Relaxed structures from a DFT study of Fe on Si's site at the 90° Shockley partial in Si (Fd-3m)

They can include metastable forms and reference structures, such as a clean host or a free molecule. Learned potentials proposed many of the starting structures, and made any amorphous part.

The defect in the dipole's cell (FeSi575, charge +2, net moment 2 μB), relaxed in r2SCAN:
576
Lattice="18.8602 -18.9094 0.0129 21.0645 18.9094 -0.0214 0 0 15.3992" pbc="T T T"
Si 19.625 -16.149 0.011
Si 21.82 -15.349 0.016
Si 15.041 -13.02 0.009
Si 21.73 -12.988 0.013
Si 17.267 -12.217 0.012
Si 23.918 -12.158 0.012
Si 10.545 -9.874 0.017
Si 17.252 -9.847 0.012
Si 23.901 -9.812 0.011
Si 19.48 -9.057 0.011
Si 19.525 -6.692 0.014
Si 26.141 -6.683 0.006
Si 8.264 -5.885 0.01
Si 15.072 -5.902 0.008
Si 21.755 -5.898 0.011
Si 28.354 -5.919 0.025
Si 28.419 -3.569 0.048
Si 15.177 -3.534 0.009
Si 21.877 -3.538 0.014
Si 3.68 -2.757 0.015
Si 17.452 -2.76 0.01
Si 24.115 -2.742 0.007
Si 30.593 -2.723 0.029
Si 17.756 -0.409 0.02
Si 1.069 0.395 0.013
Si 19.998 0.394 0.006
Si 20.268 2.748 0.015
Si 26.994 2.719 0.017
Si 33.951 2.67 -0.009
Si 7.335 2.789 0.002
Si 13.746 2.89 0.02
Si 22.515 3.543 0.019
Si 36.175 3.518 -0.01
Si 15.956 3.599 0.011
Si 29.347 5.828 0.037
Si 16.018 5.936 0.01
Si 22.622 5.905 0.012
Si 31.592 6.63 0.002
Si 18.229 6.705 0.006
Si 24.864 6.681 0.019
Si 24.896 9.049 0.008
Si 11.641 9.062 -0.01
Si 18.252 9.054 0.002
Si 13.849 9.82 0.021
Si 20.46 9.847 -0.002
Si 27.131 9.829 0.017
Si 13.826 12.154 0.046
Si 20.424 12.206 -0.011
Si 27.107 12.206 0.001
Si 22.635 12.994 -0.009
Si 22.532 15.356 -0.017
Si 3.336 -0.398 0.074
Si 7.627 0.426 0.072
Si 29.296 3.428 0.061
Si 13.356 0.607 0.269
Si 31.195 -0.471 0.772
Si 11.139 0.611 1.259
Si 33.379 -0.594 1.704
Si 11.726 -3.428 1.808
Si 37.64 0.392 1.848
Si 10.576 2.862 1.762
Si 16.292 -16.152 1.923
Si 18.502 -15.353 1.933
Si 18.405 -12.992 1.933
Si 25.019 -12.956 1.923
Si 13.883 -12.262 1.935
Si 20.617 -12.202 1.934
Si 13.888 -9.868 1.929
Si 20.592 -9.841 1.934
Si 27.188 -9.813 1.908
Si 16.128 -9.067 1.939
Si 29.409 -9.089 1.925
Si 9.431 -9.044 1.944
Si 22.802 -9.041 1.936
Si 29.406 -6.766 1.933
Si 16.171 -6.689 1.943
Si 22.839 -6.688 1.937
Si 9.439 -6.639 1.931
Si 18.418 -5.909 1.94
Si 25.055 -5.904 1.931
Si 11.691 -5.828 1.871
Si 25.154 -3.551 1.939
Si 4.835 -3.534 1.943
Si 18.533 -3.543 1.946
Si 33.762 -2.888 1.91
Si 20.786 -2.751 1.937
Si 14.065 -2.705 1.913
Si 21.056 -0.396 1.936
Si 27.602 -0.416 1.945
Si 23.32 0.399 1.905
Si 16.973 2.749 1.941
Si 23.614 2.75 1.944
Si 4.068 2.762 1.93
Si 32.709 3.375 1.926
Si 19.198 3.539 1.942
Si 6.223 3.608 1.904
Si 12.712 3.725 1.924
Si 32.708 5.792 1.922
Si 19.303 5.897 1.933
Si 25.982 5.881 1.943
Si 12.733 6.033 1.932
Si 14.951 6.731 1.934
Si 21.525 6.694 1.935
Si 8.34 6.771 1.863
Si 28.266 9.034 1.944
Si 14.956 9.06 1.938
Si 21.561 9.057 1.927
Si 17.155 9.845 1.922
Si 23.784 9.847 1.929
Si 17.117 12.193 1.909
Si 23.76 12.214 1.92
Si 19.31 12.992 1.909
Si 25.984 13.009 1.925
Si 19.199 15.348 1.891
Si 21.39 16.146 1.899
Si 21.034 18.503 1.888
Si 31.58 -5.945 1.972
Si 31.559 -3.589 2.01
Si 27.367 -2.774 1.968
Si 7.061 -2.707 1.955
Si 14.539 -0.376 2.016
Si 4.471 0.413 1.993
Si 16.76 0.393 1.97
Si 30.358 2.653 2.043
Si 25.895 3.508 1.955
Si 28.243 6.636 1.972
Si 6.784 -0.342 2.105
Si 29.786 0.346 2.401
Si 11.24 -0.345 3.468
Si 34.305 0.36 3.678
Si 9.466 3.681 3.696
Si 26.089 -9.068 3.841
Si 12.776 -9.033 3.847
Si 12.797 -6.633 3.827
Si 10.665 -2.652 3.756
Si 36.589 -0.41 3.774
Si 1.071 0.401 3.818
Si 26.521 0.375 3.842
Si 33.979 2.716 3.822
Si 13.687 2.778 3.832
Si 36.203 3.537 3.828
Si 9.446 6.007 3.766
Si 18.243 9.035 3.843
Si 20.45 9.837 3.848
Si 20.417 12.197 3.835
Si 27.15 12.257 3.847
Si 16.026 12.953 3.846
Si 22.625 12.988 3.839
Si 22.516 15.348 3.826
Si 18.112 16.148 3.821
Si 19.628 -16.146 3.858
Si 21.821 -15.346 3.865
Si 15.057 -13.007 3.855
Si 21.722 -12.992 3.86
Si 17.281 -12.213 3.859
Si 23.919 -12.196 3.857
Si 10.547 -9.87 3.865
Si 17.26 -9.846 3.859
Si 23.887 -9.849 3.857
Si 19.485 -9.06 3.859
Si 19.525 -6.697 3.861
Si 26.096 -6.739 3.855
Si 28.311 -6.033 3.854
Si 15.059 -5.873 3.866
Si 21.75 -5.903 3.861
Si 8.327 -5.804 3.865
Si 28.335 -3.725 3.87
Si 34.822 -3.616 3.858
Si 15.138 -3.495 3.875
Si 21.862 -3.545 3.863
Si 8.314 -3.388 3.854
Si 3.656 -2.764 3.855
Si 24.087 -2.754 3.861
Si 17.434 -2.747 3.874
Si 3.312 -0.405 3.855
Si 17.736 -0.396 3.936
Si 24.306 -0.398 3.861
Si 13.439 0.42 3.909
Si 20.006 0.394 3.896
Si 20.275 2.748 3.869
Si 26.984 2.707 3.904
Si 7.289 2.892 3.857
Si 15.906 3.542 3.86
Si 22.52 3.543 3.868
Si 29.351 5.832 3.924
Si 15.997 5.895 3.856
Si 22.63 5.909 3.86
Si 31.604 6.636 3.856
Si 18.212 6.681 3.854
Si 24.873 6.692 3.862
Si 11.642 6.771 3.851
Si 11.638 9.092 3.855
Si 24.912 9.068 3.854
Si 13.851 9.835 3.852
Si 27.151 9.866 3.86
Si 13.833 12.169 3.864
Si 30.466 -2.846 3.988
Si 29.317 3.435 3.993
Si 7.696 0.601 4.122
Si 29.89 -0.618 4.573
Si 9.902 0.602 5.123
Si 27.7 -0.608 5.593
Si 10.442 2.848 5.629
Si 11.717 -3.436 5.742
Si 33.44 -0.427 5.68
Si 37.712 0.403 5.694
Si 8.352 6.746 5.716
Si 19.223 15.345 5.744
Si 21.104 18.513 5.736
Si 16.29 -16.15 5.779
Si 18.501 -15.356 5.787
Si 18.403 -12.995 5.788
Si 25.014 -12.945 5.797
Si 13.937 -12.204 5.782
Si 20.615 -12.209 5.788
Si 13.914 -9.828 5.772
Si 20.584 -9.849 5.788
Si 27.192 -9.829 5.762
Si 22.793 -9.06 5.783
Si 29.4 -9.066 5.791
Si 9.432 -9.045 5.791
Si 16.15 -9.048 5.783
Si 16.186 -6.679 5.783
Si 22.82 -6.71 5.789
Si 29.401 -6.744 5.797
Si 9.438 -6.645 5.787
Si 31.609 -6.007 5.813
Si 18.431 -5.905 5.787
Si 25.031 -5.942 5.782
Si 11.687 -5.833 5.766
Si 31.59 -3.686 5.84
Si 25.097 -3.606 5.791
Si 4.815 -3.546 5.776
Si 18.546 -3.544 5.791
Si 27.304 -2.895 5.78
Si 33.715 -2.793 5.755
Si 7.029 -2.707 5.769
Si 14.028 -2.699 5.824
Si 20.797 -2.75 5.794
Si 21.086 -0.398 5.816
Si 4.298 0.404 5.815
Si 23.324 0.405 5.813
Si 16.959 2.745 5.792
Si 4.064 2.772 5.781
Si 23.607 2.758 5.801
Si 19.191 3.533 5.789
Si 25.877 3.533 5.806
Si 32.858 3.516 5.784
Si 6.228 3.626 5.8
Si 12.656 3.579 5.757
Si 12.7 5.926 5.763
Si 19.299 5.896 5.782
Si 25.974 5.9 5.795
Si 32.781 5.888 5.776
Si 14.915 6.69 5.771
Si 21.524 6.688 5.784
Si 28.227 6.675 5.817
Si 14.939 9.031 5.77
Si 21.558 9.052 5.775
Si 28.259 9.058 5.791
Si 17.15 9.807 5.766
Si 23.783 9.838 5.777
Si 17.13 12.149 5.753
Si 23.752 12.206 5.766
Si 19.314 12.985 5.758
Si 25.975 12.997 5.77
Si 21.412 16.148 5.754
Si 6.513 -0.374 5.88
Si 16.607 0.4 5.863
Si 30.635 2.692 5.892
Si 14.28 -0.338 5.956
Si 31.269 0.389 6.127
Si 9.809 -0.376 7.311
Si 34.831 -3.643 7.643
Si 10.413 -2.683 7.598
Si 36.729 -0.41 7.642
Si 26.811 0.341 7.617
Si 34.526 0.374 7.579
Si 9.461 3.671 7.589
Si 9.436 5.995 7.644
Si 19.623 -16.149 7.718
Si 21.818 -15.351 7.72
Si 15.063 -12.995 7.714
Si 21.727 -12.99 7.715
Si 17.285 -12.203 7.716
Si 23.916 -12.163 7.714
Si 10.551 -9.861 7.719
Si 17.26 -9.835 7.715
Si 23.896 -9.818 7.712
Si 12.787 -9.051 7.7
Si 19.487 -9.051 7.714
Si 26.106 -9.038 7.688
Si 12.82 -6.666 7.678
Si 19.527 -6.687 7.718
Si 26.133 -6.697 7.705
Si 8.264 -5.883 7.71
Si 15.077 -5.897 7.71
Si 21.756 -5.897 7.716
Si 28.347 -5.935 7.721
Si 28.399 -3.592 7.729
Si 8.186 -3.51 7.698
Si 15.181 -3.53 7.712
Si 21.873 -3.535 7.725
Si 3.681 -2.756 7.718
Si 17.458 -2.757 7.717
Si 24.109 -2.745 7.719
Si 17.768 -0.407 7.735
Si 24.489 -0.403 7.685
Si 1.066 0.395 7.733
Si 20.016 0.393 7.732
Si 20.27 2.748 7.72
Si 27.033 2.705 7.693
Si 34.009 2.707 7.709
Si 7.332 2.789 7.701
Si 13.743 2.89 7.719
Si 22.516 3.541 7.725
Si 36.219 3.548 7.7
Si 15.952 3.602 7.709
Si 29.362 5.841 7.725
Si 16.015 5.94 7.704
Si 22.622 5.904 7.715
Si 31.609 6.648 7.701
Si 11.642 6.738 7.684
Si 18.227 6.704 7.705
Si 24.864 6.681 7.72
Si 24.896 9.05 7.708
Si 11.641 9.062 7.689
Si 18.251 9.052 7.7
Si 13.859 9.797 7.7
Si 20.458 9.848 7.698
Si 27.13 9.833 7.718
Si 13.849 12.121 7.707
Si 20.424 12.207 7.689
Si 27.106 12.209 7.701
Si 16.035 12.93 7.666
Si 22.634 12.996 7.693
Si 22.533 15.358 7.687
Si 18.121 16.134 7.664
Si 30.615 -2.873 7.798
Si 3.334 -0.397 7.782
Si 7.621 0.425 7.77
Si 29.337 3.446 7.752
Si 13.354 0.607 7.968
Si 31.197 -0.634 8.254
Si 11.135 0.611 8.957
Si 33.357 -0.626 9.326
Si 11.724 -3.427 9.509
Si 10.575 2.862 9.461
Si 16.295 -16.153 9.646
Si 18.504 -15.352 9.645
Si 18.407 -12.991 9.641
Si 25.017 -12.958 9.625
Si 13.891 -12.254 9.638
Si 20.619 -12.2 9.639
Si 13.893 -9.862 9.632
Si 20.595 -9.839 9.637
Si 27.185 -9.819 9.61
Si 16.132 -9.063 9.642
Si 29.403 -9.093 9.628
Si 9.432 -9.043 9.646
Si 22.806 -9.038 9.638
Si 29.405 -6.771 9.634
Si 16.175 -6.685 9.647
Si 22.847 -6.683 9.64
Si 9.439 -6.638 9.632
Si 18.423 -5.905 9.645
Si 25.065 -5.899 9.632
Si 11.691 -5.827 9.572
Si 4.834 -3.534 9.646
Si 25.172 -3.544 9.644
Si 33.782 -2.914 9.582
Si 14.063 -2.704 9.614
Si 23.405 0.389 9.636
Si 37.661 0.392 9.624
Si 23.636 2.745 9.639
Si 4.067 2.761 9.634
Si 16.97 2.755 9.641
Si 32.734 3.391 9.63
Si 19.196 3.542 9.643
Si 25.919 3.494 9.639
Si 6.223 3.606 9.606
Si 12.71 3.725 9.623
Si 32.719 5.804 9.622
Si 19.3 5.9 9.634
Si 25.991 5.872 9.635
Si 12.732 6.033 9.631
Si 14.95 6.73 9.632
Si 21.523 6.696 9.635
Si 8.339 6.766 9.565
Si 28.268 9.032 9.641
Si 14.956 9.057 9.635
Si 21.559 9.059 9.627
Si 17.157 9.839 9.622
Si 23.783 9.847 9.629
Si 17.12 12.184 9.613
Si 23.758 12.214 9.621
Si 19.312 12.987 9.614
Si 25.983 13.009 9.626
Si 19.206 15.341 9.602
Si 21.394 16.144 9.61
Si 21.048 18.502 9.628
Si 31.622 -6.08 9.665
Si 31.639 -3.777 9.669
Si 18.54 -3.538 9.654
Si 27.394 -2.772 9.661
Si 7.06 -2.707 9.656
Si 20.797 -2.747 9.65
Si 14.536 -0.375 9.716
Si 21.109 -0.396 9.655
Si 27.697 -0.424 9.663
Si 4.471 0.412 9.699
Si 16.755 0.398 9.672
Si 30.396 2.674 9.733
Si 28.249 6.633 9.665
Si 6.785 -0.342 9.807
Si 29.929 0.348 9.9
Si 11.237 -0.345 11.165
Si 34.125 0.277 11.422
Si 9.467 3.679 11.397
Si 26.101 -9.051 11.543
Si 12.773 -9.038 11.549
Si 12.795 -6.637 11.528
Si 10.664 -2.652 11.456
Si 36.488 -0.431 11.493
Si 1.085 0.402 11.543
Si 33.932 2.659 11.542
Si 13.685 2.779 11.531
Si 36.164 3.507 11.538
Si 9.445 6.004 11.467
Si 18.24 9.037 11.548
Si 24.913 9.064 11.55
Si 20.415 12.195 11.541
Si 27.15 12.253 11.547
Si 16.023 12.944 11.547
Si 22.624 12.985 11.543
Si 22.515 15.344 11.534
Si 18.099 16.142 11.524
Si 19.633 -16.145 11.567
Si 21.825 -15.342 11.569
Si 15.038 -13.031 11.561
Si 21.728 -12.986 11.563
Si 17.266 -12.225 11.563
Si 23.924 -12.187 11.559
Si 10.546 -9.876 11.566
Si 17.256 -9.855 11.562
Si 23.898 -9.836 11.559
Si 19.484 -9.061 11.562
Si 19.533 -6.696 11.564
Si 26.121 -6.713 11.557
Si 28.337 -5.988 11.559
Si 15.057 -5.874 11.567
Si 21.762 -5.895 11.564
Si 8.326 -5.805 11.565
Si 28.39 -3.66 11.575
Si 34.811 -3.625 11.554
Si 15.136 -3.496 11.575
Si 21.888 -3.536 11.57
Si 8.314 -3.39 11.554
Si 30.602 -2.966 11.595
Si 3.656 -2.767 11.561
Si 17.431 -2.745 11.574
Si 24.124 -2.739 11.571
Si 3.321 -0.406 11.567
Si 17.738 -0.394 11.632
Si 24.45 -0.394 11.597
Si 13.434 0.422 11.607
Si 20.012 0.394 11.589
Si 26.732 0.363 11.637
Si 20.28 2.749 11.565
Si 27.005 2.716 11.597
Si 7.29 2.891 11.557
Si 15.902 3.549 11.561
Si 22.529 3.541 11.559
Si 29.353 5.821 11.617
Si 15.994 5.902 11.56
Si 22.633 5.907 11.556
Si 31.598 6.627 11.556
Si 18.21 6.683 11.555
Si 24.878 6.687 11.555
Si 11.64 6.768 11.553
Si 11.637 9.088 11.557
Si 13.86 9.802 11.568
Si 20.448 9.836 11.551
Si 27.153 9.861 11.558
Si 13.846 12.123 11.588
Si 29.316 3.421 11.695
Si 7.7 0.601 11.822
Si 30.59 -0.653 11.938
Si 9.905 0.602 12.824
Si 10.443 2.847 13.33
Si 11.715 -3.438 13.441
Si 33.688 -2.794 13.441
Si 32.969 -0.515 13.35
Si 37.661 0.386 13.383
Si 8.352 6.745 13.416
Si 19.206 15.344 13.45
Si 21.074 18.507 13.434
Si 16.274 -16.163 13.478
Si 18.489 -15.361 13.487
Si 18.4 -12.997 13.488
Si 25.016 -12.945 13.497
Si 13.89 -12.256 13.483
Si 20.614 -12.204 13.488
Si 13.892 -9.864 13.471
Si 20.593 -9.841 13.488
Si 27.19 -9.831 13.462
Si 9.43 -9.05 13.491
Si 16.132 -9.069 13.482
Si 29.395 -9.07 13.491
Si 22.806 -9.039 13.482
Si 16.177 -6.694 13.481
Si 22.851 -6.682 13.488
Si 29.393 -6.748 13.501
Si 9.437 -6.648 13.486
Si 31.6 -6.036 13.528
Si 18.424 -5.913 13.484
Si 25.071 -5.891 13.481
Si 11.684 -5.835 13.465
Si 4.819 -3.55 13.477
Si 18.545 -3.55 13.486
Si 25.189 -3.538 13.489
Si 20.798 -2.751 13.488
Si 27.421 -2.771 13.498
Si 7.031 -2.709 13.47
Si 14.024 -2.699 13.522
Si 28.027 -0.47 13.469
Si 21.095 -0.399 13.5
Si 4.312 0.406 13.518
Si 23.34 0.404 13.491
Si 16.959 2.746 13.489
Si 4.07 2.772 13.481
Si 23.611 2.758 13.495
Si 32.735 3.397 13.487
Si 19.193 3.535 13.484
Si 25.879 3.534 13.501
Si 6.232 3.627 13.5
Si 12.658 3.579 13.457
Si 32.721 5.807 13.476
Si 12.701 5.925 13.464
Si 19.3 5.897 13.481
Si 25.973 5.899 13.491
Si 14.915 6.69 13.485
Si 21.526 6.687 13.48
Si 28.229 6.662 13.516
Si 14.938 9.031 13.495
Si 28.259 9.049 13.49
Si 21.559 9.051 13.474
Si 17.146 9.811 13.473
Si 23.784 9.835 13.475
Si 17.12 12.155 13.462
Si 23.754 12.202 13.466
Si 19.307 12.984 13.463
Si 25.977 12.994 13.469
Si 21.398 16.145 13.457
Si 31.593 -3.723 13.553
Si 6.523 -0.375 13.582
Si 16.599 0.402 13.554
Si 30.479 2.499 13.613
Si 14.274 -0.338 13.652
Fe 30.492 0.097 14.014
Si 9.813 -0.376 15.012
Si 34.319 0.32 15.179
Si 10.414 -2.684 15.298
Si 36.596 -0.416 15.288
Si 26.753 0.364 15.327
Si 9.463 3.672 15.289
Si 9.437 5.996 15.343
Si 12.779 -9.062 15.397
Si 26.109 -9.028 15.386
Si 12.816 -6.674 15.375
Si 34.791 -3.625 15.352
Si 8.188 -3.511 15.397
Si 24.45 -0.397 15.384
Si 11.644 6.738 15.383
Si 16.017 12.946 15.371
Si 18.088 16.14 15.361
